Relaxed structures from a DFT study of an adlayer of acac on Al-terminated θ-CuAl2(001)

They can include metastable forms and reference structures, such as a clean host or a free molecule. Learned potentials proposed many of the starting structures, and made any amorphous part.

A slab (Al64C35Cu24H49O14), relaxed in rev-vdW-DF2 with the first 48 atoms held:
186
Lattice="12.0884 0 0 0 12.0884 0 0 0 27.5" pbc="T T F"
Al 3.979 0.957 6
Al 10.023 0.957 6
Al 0.957 2.065 6
Al 7.001 2.065 6
Al 5.088 3.979 6
Al 11.132 3.979 6
Al 2.065 5.088 6
Al 8.11 5.088 6
Al 3.979 7.001 6
Al 10.023 7.001 6
Al 0.957 8.11 6
Al 7.001 8.11 6
Al 5.088 10.023 6
Al 11.132 10.023 6
Al 2.065 11.132 6
Al 8.11 11.132 6
Cu 0 0 7.218
Cu 6.044 0 7.218
Cu 3.022 3.022 7.218
Cu 9.066 3.022 7.218
Cu 0 6.044 7.218
Cu 6.044 6.044 7.218
Cu 3.022 9.066 7.218
Cu 9.066 9.066 7.218
Al 2.065 0.957 8.435
Al 8.11 0.957 8.435
Al 5.088 2.065 8.435
Al 11.132 2.065 8.435
Al 0.957 3.979 8.435
Al 7.001 3.979 8.435
Al 3.979 5.088 8.435
Al 10.023 5.088 8.435
Al 2.065 7.001 8.435
Al 8.11 7.001 8.435
Al 5.088 8.11 8.435
Al 11.132 8.11 8.435
Al 0.957 10.023 8.435
Al 7.001 10.023 8.435
Al 3.979 11.132 8.435
Al 10.023 11.132 8.435
Cu 0 0 9.653
Cu 6.044 0 9.653
Cu 3.022 3.022 9.653
Cu 9.066 3.022 9.653
Cu 0 6.044 9.653
Cu 6.044 6.044 9.653
Cu 3.022 9.066 9.653
Cu 9.066 9.066 9.653
Al 3.951 0.944 10.679
Al 11.128 9.957 10.686
Al 0.953 2.097 10.849
Al 6.996 2.064 10.779
Al 5.045 3.992 10.806
Al 2.044 5.065 10.757
Al 8.201 5.175 10.757
Al 4.045 7.044 10.783
Al 0.926 8.101 10.795
Al 8.127 11.128 10.829
Al 2.099 11.193 10.766
Al 10.065 1.02 10.856
Al 11.136 4.015 10.936
Al 10.076 7.071 10.893
Al 7.023 8.094 10.888
Al 5.099 9.996 10.887
Cu 5.999 5.99 12.031
Cu 9.071 3.012 12.078
Cu 2.995 3.098 12.131
Cu 0.068 0.135 12.21
Cu 12.073 6.108 12.239
Cu 2.969 9.093 12.177
Cu 9.077 9.076 12.224
Cu 6.166 11.983 12.159
Al 2.353 6.735 12.786
Al 0.701 9.947 12.79
Al 9.991 11.271 12.839
Al 5.079 1.94 12.906
Al 6.944 3.994 12.913
Al 3.792 11.507 12.971
Al 0.921 3.981 13.232
Al 9.873 5.079 13.24
Al 8.033 6.981 13.255
Al 7.815 1.396 13.413
Al 11.109 2.126 13.455
Al 7.089 10.041 13.465
Al 2.017 1.321 13.589
Al 10.695 7.736 13.729
Al 4.366 4.278 13.844
O 6 8.614 14.022
O 9.069 0.2 14.201
Al 4.242 8.914 14.178
O 3.097 5.702 14.264
O 12.035 9.129 14.31
H 5.123 6.395 14.514
O 4.308 10.72 14.682
O 10.114 4.07 14.776
C 6.824 7.619 14.814
H 1.882 7.885 14.899
O 7.506 2.217 15.048
O 0.844 4.131 15.037
H 2.197 10.299 15.077
O 11.326 1.623 15.245
H 6.464 5.523 15.224
C 5.932 6.479 15.245
H 0.691 6.612 15.161
O 7.321 10.463 15.237
H 6.083 0.43 15.362
H 4.487 1.193 15.445
O 2.242 1.483 15.422
H 9.739 9.977 15.379
H 11.051 11.188 15.364
H 0.965 11.504 15.379
C 2.695 6.041 15.515
O 10.343 7.433 15.528
C 9.159 12.005 15.521
C 1.634 7.032 15.551
C 0.305 9.466 15.588
O 4.64 3.884 15.659
C 1.327 10.513 15.716
C 10.084 10.927 15.819
C 5.147 0.454 15.934
O 3.919 8.4 15.888
C 4.605 11.192 15.905
C 9.697 3.991 16.006
H 8.853 5.954 16.034
H 7.694 4.602 16.082
C 7.282 8.257 16.058
H 5.499 6.623 16.243
C 7.736 1.759 16.256
C 0.871 4.077 16.329
C 7.395 9.584 16.255
C 8.531 0.657 16.487
C 11.019 1.941 16.469
C 8.664 4.959 16.458
H 11.463 5.601 16.523
C 2.165 1.927 16.644
H 1.492 7.417 16.558
C 4.162 4.486 16.736
C 3.244 5.515 16.653
C 10.774 7.959 16.668
C 11.794 8.897 16.695
C 10.195 3.006 16.845
H 1.669 10.588 16.755
H 7.331 7.601 16.93
H 10.23 10.787 16.89
H 5.355 0.764 16.959
H 6.204 2.967 16.974
C 4.135 9.049 17.01
C 4.463 10.395 17.032
C 1.563 3.103 17.058
C 0.112 5.087 17.142
H 0.167 0.333 17.222
H 2.746 0.009 17.449
C 7.055 2.431 17.39
H 8.678 0.356 17.52
C 11.506 1.043 17.58
H 8.603 5.023 17.553
H 0.781 5.845 17.576
H 2.863 5.92 17.586
C 2.717 1.059 17.749
H 0.04 9.268 17.666
C 7.54 10.112 17.664
H 6.957 11.031 17.8
H 7.701 3.142 17.923
H 9.918 3.056 17.899
H 9.053 7.725 17.934
H 8.584 10.339 17.934
H 10.668 0.474 18.009
H 3.748 1.349 18.006
H 11.694 4.599 17.984
C 10.134 7.527 17.952
H 4.68 10.855 17.995
H 6.713 1.697 18.137
H 1.545 3.254 18.14
C 4.64 4.144 18.12
H 10.257 6.45 18.139
H 4.663 3.064 18.32
H 5.657 4.531 18.308
H 4.626 7.376 18.271
C 3.999 8.282 18.29
H 11.933 1.642 18.395
H 2.957 7.947 18.443
H 7.171 9.362 18.377
H 2.119 1.166 18.664
H 10.576 8.075 18.796
H 3.967 4.61 18.853
H 4.288 8.904 19.147

A slab (Al64C40Cu24H56O16), relaxed in rev-vdW-DF2 with the first 48 atoms held:
200
Lattice="12.0884 0 0 0 12.0884 0 0 0 27.5" pbc="T T F"
Al 3.979 0.957 6
Al 10.023 0.957 6
Al 0.957 2.065 6
Al 7.001 2.065 6
Al 5.088 3.979 6
Al 11.132 3.979 6
Al 2.065 5.088 6
Al 8.11 5.088 6
Al 3.979 7.001 6
Al 10.023 7.001 6
Al 0.957 8.11 6
Al 7.001 8.11 6
Al 5.088 10.023 6
Al 11.132 10.023 6
Al 2.065 11.132 6
Al 8.11 11.132 6
Cu 0 0 7.218
Cu 6.044 0 7.218
Cu 3.022 3.022 7.218
Cu 9.066 3.022 7.218
Cu 0 6.044 7.218
Cu 6.044 6.044 7.218
Cu 3.022 9.066 7.218
Cu 9.066 9.066 7.218
Al 2.065 0.957 8.435
Al 8.11 0.957 8.435
Al 5.088 2.065 8.435
Al 11.132 2.065 8.435
Al 0.957 3.979 8.435
Al 7.001 3.979 8.435
Al 3.979 5.088 8.435
Al 10.023 5.088 8.435
Al 2.065 7.001 8.435
Al 8.11 7.001 8.435
Al 5.088 8.11 8.435
Al 11.132 8.11 8.435
Al 0.957 10.023 8.435
Al 7.001 10.023 8.435
Al 3.979 11.132 8.435
Al 10.023 11.132 8.435
Cu 0 0 9.653
Cu 6.044 0 9.653
Cu 3.022 3.022 9.653
Cu 9.066 3.022 9.653
Cu 0 6.044 9.653
Cu 6.044 6.044 9.653
Cu 3.022 9.066 9.653
Cu 9.066 9.066 9.653
Al 5.12 3.841 10.618
Al 8.31 5.211 10.596
Al 11.153 9.93 10.628
Al 10.044 1.025 10.815
Al 0.984 2.096 10.846
Al 3.931 7.076 10.809
Al 0.977 8.03 10.829
Al 6.933 8.253 10.762
Al 2.135 11.254 10.792
Al 4.04 1.01 10.875
Al 7.049 1.971 10.855
Al 11.156 3.967 10.915
Al 1.979 5.026 10.873
Al 10.186 7.104 10.853
Al 8.019 11.106 10.861
Al 5.017 10.101 10.974
Cu 9.039 2.985 12.104
Cu 5.987 6.351 12.103
Cu 2.864 9.081 12.115
Cu 0.019 0.19 12.202
Cu 3.042 2.974 12.196
Cu 9.084 9.072 12.171
Cu 6.035 0.093 12.328
Cu 0.061 6.071 12.269
Al 6.862 4.122 12.548
Al 3.927 5.199 12.691
Al 0.642 10.005 12.734
Al 9.931 11.304 12.719
Al 8.345 6.78 12.756
Al 3.785 11.225 13.231
Al 6.879 9.928 13.349
Al 0.822 3.923 13.394
Al 10.092 4.795 13.384
Al 7.798 1.52 13.631
Al 1.871 7.373 13.631
Al 4.771 8.323 13.576
Al 1.902 1.201 13.662
Al 4.769 1.737 13.716
Al 10.813 7.519 13.735
Al 11.014 2.049 13.764
O 8.835 0.011 14.088
O 6.158 3.378 14.107
O 2.885 5.87 14.125
O 11.973 9.065 14.221
H 6.357 5.922 14.541
O 4.191 9.929 14.624
H 9.624 9.731 14.659
H 4.253 3.828 14.808
H 7.992 5.286 14.76
H 1.918 10.509 14.754
O 10.179 3.574 14.885
H 2.597 3.378 14.997
H 8.616 8.238 14.961
H 7.004 7.59 15.059
O 0.609 4.42 15.161
C 6.975 5.3 15.214
O 4.898 7.357 15.162
O 11.051 1.006 15.303
C 6.371 4.001 15.292
O 6.835 10.113 15.316
H 0.616 11.561 15.348
C 8.847 11.58 15.322
O 7.958 2.104 15.413
C 3.382 4.002 15.441
C 3.032 5.394 15.397
O 2.031 7.998 15.396
H 10.743 10.872 15.416
O 1.763 1.368 15.494
C 0.228 9.47 15.474
C 9.731 10.456 15.483
C 1.138 10.608 15.528
O 4.82 1.67 15.571
O 10.54 7.23 15.553
C 7.802 8.029 15.664
C 4.211 10.045 15.959
H 3.381 12.015 16.012
C 10.111 3.603 16.224
H 7.032 5.755 16.194
C 7.273 9.284 16.229
H 9.534 5.654 16.338
C 8.231 0.04 16.409
H 8.16 7.317 16.403
C 4.811 7.709 16.425
H 5.097 11.835 16.439
C 7.962 1.385 16.497
C 5.944 3.501 16.489
H 3.548 3.69 16.464
C 0.703 4.197 16.454
C 2.765 6.1 16.526
C 2.333 7.418 16.542
H 9.609 9.99 16.459
H 1.649 10.646 16.491
C 4.104 11.378 16.527
C 10.934 1.301 16.59
C 5.204 2.342 16.622
C 10.841 7.912 16.644
C 11.743 8.949 16.61
C 1.52 1.767 16.724
C 4.488 9.007 16.801
H 8.308 4.467 16.857
C 9.376 4.711 16.867
H 0.097 6.207 16.853
C 10.502 2.545 17.012
C 1.184 3.063 17.109
H 5.143 5.734 17.217
H 8.227 11.534 17.31
H 11.644 11.472 17.328
H 6.171 4.08 17.38
C 0.277 5.284 17.4
H 2.942 5.584 17.466
C 5.302 6.777 17.497
H 11.968 9.458 17.544
C 11.01 0.218 17.63
C 7.332 9.396 17.626
H 3.881 11.294 17.594
H 6.374 6.939 17.695
H 1.346 11.914 17.725
H 2.115 9.162 17.827
H 10.016 11.885 17.841
C 1.764 0.819 17.883
C 7.85 1.89 17.919
H 9.658 4.809 17.923
H 11.46 5.001 17.947
H 9.324 7.008 17.946
C 2.071 8.069 17.875
H 4.507 9.245 17.861
C 4.706 2.042 18.005
H 7.83 2.972 18.028
C 10.243 7.596 17.993
H 2.822 0.673 18.078
H 3.659 2.368 18.092
H 10.447 2.711 18.088
H 7.79 8.511 18.062
H 1.103 3.169 18.194
H 1.039 5.461 18.17
H 4.791 0.987 18.284
H 1.093 7.776 18.283
H 6.967 1.436 18.382
H 4.783 6.983 18.445
H 8.7 1.493 18.491
H 10.027 8.537 18.52
O 6.229 11.353 18.492
H 11.386 0.628 18.575
H 10.958 7.032 18.617
H 2.826 7.725 18.598
C 6.81 10.262 18.646
H 5.279 2.635 18.729
H 1.32 1.23 18.798
C 6.959 9.732 20.073
H 7.833 9.077 20.203
H 6.061 9.145 20.332
H 7.015 10.577 20.771

A slab (Al64C40Cu24H56O16), relaxed in rev-vdW-DF2 with the first 48 atoms held:
200
Lattice="12.0884 0 0 0 12.0884 0 0 0 27.5" pbc="T T F"
Al 3.979 0.957 6
Al 10.023 0.957 6
Al 0.957 2.065 6
Al 7.001 2.065 6
Al 5.088 3.979 6
Al 11.132 3.979 6
Al 2.065 5.088 6
Al 8.11 5.088 6
Al 3.979 7.001 6
Al 10.023 7.001 6
Al 0.957 8.11 6
Al 7.001 8.11 6
Al 5.088 10.023 6
Al 11.132 10.023 6
Al 2.065 11.132 6
Al 8.11 11.132 6
Cu 0 0 7.218
Cu 6.044 0 7.218
Cu 3.022 3.022 7.218
Cu 9.066 3.022 7.218
Cu 0 6.044 7.218
Cu 6.044 6.044 7.218
Cu 3.022 9.066 7.218
Cu 9.066 9.066 7.218
Al 2.065 0.957 8.435
Al 8.11 0.957 8.435
Al 5.088 2.065 8.435
Al 11.132 2.065 8.435
Al 0.957 3.979 8.435
Al 7.001 3.979 8.435
Al 3.979 5.088 8.435
Al 10.023 5.088 8.435
Al 2.065 7.001 8.435
Al 8.11 7.001 8.435
Al 5.088 8.11 8.435
Al 11.132 8.11 8.435
Al 0.957 10.023 8.435
Al 7.001 10.023 8.435
Al 3.979 11.132 8.435
Al 10.023 11.132 8.435
Cu 0 0 9.653
Cu 6.044 0 9.653
Cu 3.022 3.022 9.653
Cu 9.066 3.022 9.653
Cu 0 6.044 9.653
Cu 6.044 6.044 9.653
Cu 3.022 9.066 9.653
Cu 9.066 9.066 9.653
Al 3.873 0.885 10.689
Al 9.914 0.885 10.685
Al 5.194 3.907 10.689
Al 11.241 3.907 10.685
Al 3.873 6.929 10.689
Al 9.914 6.93 10.685
Al 5.194 9.951 10.688
Al 11.241 9.951 10.685
Al 1.01 2.006 10.845
Al 7.051 2.007 10.845
Al 2.016 5.029 10.845
Al 8.057 5.028 10.844
Al 1.01 8.05 10.845
Al 7.051 8.051 10.845
Al 2.016 11.073 10.845
Al 8.057 11.073 10.844
Cu 2.944 2.952 12.172
Cu 8.986 2.952 12.171
Cu 0.081 5.974 12.171
Cu 6.123 5.974 12.172
Cu 2.944 8.996 12.172
Cu 8.986 8.996 12.171
Cu 0.081 12.018 12.171
Cu 6.123 12.018 12.172
Al 11.174 2.185 12.747
Al 9.982 5.207 12.747
Al 11.174 8.23 12.748
Al 9.982 11.251 12.748
Al 5.127 2.185 12.757
Al 3.94 5.207 12.757
Al 5.127 8.229 12.756
Al 3.94 11.251 12.757
Al 1.641 1.129 13.562
Al 7.679 1.131 13.562
Al 1.389 4.154 13.562
Al 7.427 4.152 13.562
Al 1.641 7.174 13.562
Al 7.679 7.176 13.561
Al 1.389 10.197 13.562
Al 7.427 10.196 13.562
O 3.113 0.163 14.2
O 9.15 0.159 14.188
O 5.955 3.184 14.2
O 12.006 3.181 14.188
O 3.113 6.207 14.2
O 9.15 6.203 14.188
O 5.955 9.229 14.2
O 12.006 9.225 14.189
H 3.611 2.576 15.02
H 9.657 2.575 14.986
H 5.457 5.598 15.019
H 11.499 5.597 14.985
H 3.611 8.62 15.019
H 9.657 8.619 14.987
H 5.457 11.642 15.019
H 11.499 11.641 14.986
O 0.867 0.988 15.263
O 6.912 0.988 15.267
O 2.155 4.011 15.266
O 8.202 4.01 15.263
O 0.867 7.032 15.264
O 6.912 7.032 15.266
O 2.155 10.055 15.267
O 8.201 10.054 15.264
C 3.446 0.036 15.516
C 9.492 0.034 15.501
H 4.713 1.287 15.504
H 10.756 1.287 15.477
C 5.623 3.057 15.516
C 11.664 3.056 15.501
H 4.354 4.309 15.501
H 10.401 4.309 15.479
C 3.446 6.08 15.516
C 9.492 6.078 15.501
H 4.713 7.331 15.504
H 10.756 7.331 15.478
C 5.623 9.102 15.516
C 11.664 9.1 15.502
H 4.354 10.354 15.502
H 10.401 10.353 15.48
C 4.417 2.318 15.717
C 10.457 2.317 15.69
C 4.651 5.34 15.716
C 10.699 5.339 15.691
C 4.417 8.362 15.716
C 10.457 8.361 15.692
C 4.651 11.384 15.716
C 10.699 11.383 15.691
C 1.352 0.783 16.47
C 7.406 0.782 16.471
C 1.661 3.805 16.47
C 7.716 3.805 16.47
C 1.353 6.827 16.471
C 7.406 6.826 16.47
C 1.662 9.849 16.471
C 7.716 9.849 16.47
C 2.66 0.409 16.592
C 8.715 0.406 16.583
C 0.353 3.429 16.582
C 6.408 3.431 16.591
C 2.661 6.453 16.592
C 8.714 6.45 16.582
C 0.353 9.473 16.583
C 6.408 9.475 16.591
H 10.097 2.346 16.715
H 4.066 2.35 16.745
H 5.002 5.37 16.744
H 11.06 5.371 16.715
H 4.066 8.395 16.745
H 10.097 8.39 16.717
H 5.002 11.415 16.744
H 11.06 11.415 16.716
H 3.1 0.286 17.581
H 9.161 0.283 17.569
H 5.564 1.189 17.596
H 11.588 1.186 17.58
H 5.969 3.308 17.581
H 11.995 3.306 17.568
H 3.504 4.211 17.595
H 9.569 4.208 17.58
H 3.1 6.33 17.581
H 9.161 6.327 17.568
H 5.563 7.232 17.595
H 11.589 7.23 17.582
H 11.996 9.35 17.569
H 5.969 9.352 17.581
H 3.505 10.255 17.595
H 9.568 10.252 17.581
C 0.508 0.795 17.726
C 6.571 0.794 17.732
C 2.497 3.816 17.732
C 8.561 3.817 17.726
C 0.508 6.839 17.727
C 6.571 6.837 17.732
C 2.497 9.86 17.732
C 8.56 9.861 17.726
H 2.586 2.792 18.135
H 8.651 2.794 18.131
H 0.419 5.816 18.132
H 6.481 5.814 18.135
H 2.587 8.837 18.136
H 8.65 8.838 18.131
H 0.419 11.861 18.132
H 6.481 11.859 18.135
H 1.004 1.397 18.505
H 7.076 1.391 18.509
H 1.992 4.414 18.508
H 8.065 4.418 18.505
H 1.006 7.44 18.506
H 7.075 7.435 18.508
H 1.993 10.458 18.508
H 8.063 10.462 18.505
